Relaxed structures: Si0.5625Ge0.4375/Si0.40625Ge0.59375 on Si(001)

Each layer is strained to the substrate's lattice, and an alloy is one quasirandom cell.

A superlattice of the two layers (Ge48Si48), relaxed in r2SCAN:
96
Lattice="7.682 0 0 0 7.682 0 0 0 33.6747" pbc="T T T"
Si 7.675 0.006 0.724
Ge 0.021 3.833 0.711
Ge 3.82 3.866 0.707
Si 3.848 7.659 0.731
Si 5.764 0.002 2.091
Si 1.92 3.858 2.122
Si 1.917 7.665 2.063
Ge 5.762 3.838 2.155
Ge 1.923 1.904 3.484
Si 5.76 1.872 3.513
Si 1.894 5.779 3.458
Si 5.787 5.807 3.487
Si 0.004 5.798 4.848
Si 3.858 1.882 4.879
Si 7.666 1.883 4.874
Ge 3.837 5.8 4.852
Ge 7.674 3.846 6.223
Si 3.821 0.02 6.28
Ge 3.851 3.818 6.254
Si 0.02 7.675 6.251
Si 1.913 7.664 7.631
Ge 5.77 0.003 7.658
Ge 5.772 3.837 7.717
Ge 1.912 3.858 7.686
Si 1.919 5.805 9.045
Ge 1.889 1.873 9.074
Si 5.789 1.902 9.101
Si 5.762 5.779 9.072
Ge 3.859 1.882 10.489
Si 7.663 1.883 10.49
Ge 0.003 5.803 10.458
Ge 3.838 5.803 10.457
Si 7.675 0.02 11.897
Ge 0.02 3.822 11.864
Ge 3.819 3.851 11.893
Si 3.846 7.674 11.92
Si 1.914 7.666 13.246
Si 5.766 0.003 13.273
Ge 5.77 3.838 13.325
Si 1.91 3.86 13.292
Si 1.891 5.775 14.635
Ge 1.92 1.91 14.66
Si 5.761 1.878 14.689
Si 5.79 5.803 14.663
Si 7.666 1.883 16.048
Si 0.003 5.8 16.025
Ge 3.838 5.778 16.031
Si 3.857 1.907 16.056
Si 3.821 0.022 17.438
Si 3.85 3.821 17.399
Ge 7.673 3.846 17.394
Si 0.02 7.677 17.429
Si 1.92 0 18.795
Ge 5.763 0.017 18.825
Ge 1.948 3.842 18.808
Ge 5.733 3.823 18.841
Ge 1.92 1.888 20.226
Si 5.761 1.916 20.248
Ge 1.951 5.796 20.238
Ge 5.732 5.765 20.285
Ge 3.864 1.909 21.66
Ge 7.658 1.912 21.667
Ge 0.016 5.769 21.689
Si 3.826 5.774 21.685
Ge 0.029 3.836 23.127
Ge 3.813 3.862 23.085
Ge 3.842 7.66 23.115
Ge 7.68 0.004 23.157
Si 1.938 0.025 24.531
Si 1.935 3.815 24.534
Ge 5.749 3.871 24.541
Si 5.743 7.654 24.535
Si 1.957 1.917 25.906
Ge 5.727 1.887 25.934
Ge 1.952 5.764 25.909
Si 5.731 5.794 25.938
Ge 0.036 1.888 27.315
Si 3.809 1.915 27.337
Si 3.861 5.768 27.34
Ge 7.66 5.795 27.32
Si 3.817 0.003 28.701
Si 3.845 3.838 28.682
Ge 7.678 3.842 28.734
Si 0.025 0 28.751
Ge 5.748 0.027 30.11
Ge 5.718 3.813 30.146
Ge 1.963 3.853 30.126
Si 1.936 7.671 30.092
Ge 1.934 1.879 31.518
Si 5.746 1.907 31.554
Ge 1.961 5.805 31.557
Ge 5.723 5.774 31.567
Ge 7.663 1.886 32.948
Ge 3.858 1.883 32.981
Ge 0.001 5.793 32.977
Si 3.842 5.799 33
